Relaxed structures: I4/mmm Nd2O2Te(103) on I4/mmm Dy2O2Te(103)

1 cell of Nd2O2Te(103) on 1 of Dy2O2Te(103), with [010] along [010]; the film is strained by −3.6% and −3.7% in the plane and +3.6% along its normal. The learned potential PET-MAD placed the film on the substrate, for up to three pairs of terminations. DFT then relaxed up to 6 Å on each side of the interface, with the rest of the substrate held and the rest of the film rigid, and the same atoms of each slab alone.

The interface (16 Dy, 14 Nd, 30 O and 15 Te atoms), relaxed in r2SCAN+rVV10:
75
Lattice="3.8985 0 0 -1.9493 8.5114 0 0 0 56" pbc="T T F"
O 1.951 6.576 6.573
Te -0.007 1.752 7.234
Dy -0.003 7.363 7.29
Dy 1.947 4.472 7.356
O -0.001 5.288 8.015
O 1.949 4.005 9.474
Dy 1.948 1.834 10.037
Te 1.951 7.575 10.077
Dy -0.001 4.767 10.218
O 0 2.636 10.827
O 1.949 1.295 12.228
Te 1.949 4.881 12.936
Dy 0 7.679 12.899
Dy 0 2.084 12.974
O 1.949 8.467 13.644
O 0 7.128 15.061
Dy 0 5 15.731
Te 1.949 2.203 15.769
Dy 1.949 7.917 15.806
O 1.949 5.789 16.477
O 0 4.449 17.893
Dy 0 2.321 18.564
Dy 1.949 5.238 18.639
Te 0 8.036 18.601
O 1.949 3.11 19.31
O 0 1.771 20.726
Te 0 5.357 21.434
Dy 1.949 8.154 21.397
Dy 1.949 2.559 21.472
O 1.949 0.432 22.142
O 1.949 7.608 23.559
Dy 1.949 5.478 24.226
Te 0.001 2.676 24.275
Dy -0.001 8.4 24.306
O -0.001 6.268 24.966
O 1.948 4.95 26.394
Dy 1.948 2.818 27.092
Dy -0.001 5.737 27.121
Te 1.948 8.506 27.112
O -0.001 3.63 27.797
O 1.947 2.271 29.238
Nd 1.948 0.048 29.998
Nd -0.002 3.153 30.103
Te 1.948 5.843 30.067
O -0.001 0.96 30.831
O -0.002 8.075 32.304
Nd -0.002 0.482 33.108
Te 1.948 3.18 33.115
Nd -0.001 5.885 33.115
O 1.948 6.817 33.909
O -0.001 5.422 35.406
Te 1.948 0.527 36.178
Nd -0.002 3.163 36.175
Nd 1.948 6.406 36.188
O 1.947 4.144 36.961
O -0.001 2.749 38.456
Nd -0.002 0.49 39.225
Nd 1.948 3.733 39.238
Te -0.001 6.366 39.228
O 1.947 1.471 40.011
O -0.001 0.077 41.506
Nd 1.948 1.061 42.288
Te -0.001 3.694 42.278
Nd 1.947 6.329 42.275
O -0.002 7.31 43.06
O 1.947 5.934 44.598
Nd 1.945 3.722 45.326
Te -0.003 1.053 45.427
Nd -0.004 6.898 45.443
O -0.003 4.652 46.188
O 1.946 3.308 47.69
Nd 1.941 1.136 48.539
Nd -0.005 4.275 48.49
Te 1.944 6.924 48.511
O -0.005 2.065 49.319

The slab of I4/mmm Dy2O2Te(103) alone (16 Dy, 16 O and 8 Te atoms), relaxed in r2SCAN+rVV10:
40
Lattice="3.8985 0 0 -1.9493 8.5114 0 0 0 34.56" pbc="T T F"
O 1.951 6.576 6.666
Te -0.007 1.752 7.327
Dy 1.947 4.472 7.449
Dy -0.003 7.363 7.383
O -0.001 5.288 8.108
O 1.949 4.005 9.567
Dy 1.948 1.834 10.13
Te 1.951 7.575 10.17
Dy -0.001 4.767 10.311
O 0 2.636 10.92
O 1.949 1.295 12.321
Te 1.949 4.881 13.029
Dy 0 7.679 12.992
Dy 0 2.084 13.067
O 1.949 8.467 13.737
O 0 7.128 15.154
Dy 0 5 15.824
Te 1.949 2.203 15.862
Dy 1.949 7.917 15.899
O 1.949 5.789 16.57
O 0 4.449 17.986
Dy 0 2.321 18.657
Dy 1.949 5.238 18.732
Te 0 8.036 18.695
O 1.949 3.11 19.403
O 0 1.771 20.819
Te 0 5.357 21.527
Dy 1.949 8.154 21.49
Dy 1.949 2.559 21.565
O 1.949 0.432 22.235
O 1.949 7.6 23.637
Dy 1.95 5.471 24.248
Te -0.006 2.667 24.393
Dy 0 8.395 24.426
O 0 6.231 24.987
O 1.949 4.957 26.442
Dy 0 5.779 27.108
Dy 1.951 2.891 27.169
Te 1.953 8.457 27.236
O 0.001 3.675 27.878

The strained slab of I4/mmm Nd2O2Te(103) alone (14 Nd, 14 O and 7 Te atoms), relaxed in r2SCAN+rVV10:
35
Lattice="3.8985 0 0 -1.9493 8.5114 0 0 0 33.6" pbc="T T F"
O 1.944 2.208 6.802
Nd -0.005 3.111 7.587
Te 1.945 5.872 7.646
Nd 1.945 0.035 7.676
O -0.004 0.972 8.431
O -0.004 8.143 9.926
Te 1.945 3.214 10.649
Nd -0.004 0.53 10.738
Nd -0.004 5.914 10.658
O 1.946 6.854 11.484
O -0.003 5.457 12.973
Te 1.946 0.562 13.746
Nd -0.005 3.198 13.742
Nd 1.946 6.441 13.755
O 1.945 4.178 14.528
O -0.003 2.784 16.023
Nd -0.005 0.525 16.792
Nd 1.946 3.768 16.805
Te -0.003 6.401 16.796
O 1.945 1.506 17.578
O -0.003 0.112 19.073
Te -0.003 3.729 19.846
Nd 1.945 6.364 19.842
Nd 1.946 1.096 19.855
O -0.005 7.345 20.628
O 1.945 5.97 22.166
Nd 1.942 3.757 22.894
Te -0.006 1.088 22.994
Nd -0.006 6.933 23.01
O -0.006 4.687 23.755
O 1.943 3.342 25.257
Nd 1.938 1.171 26.107
Nd -0.008 4.31 26.058
Te 1.941 6.959 26.079
O -0.007 2.1 26.887
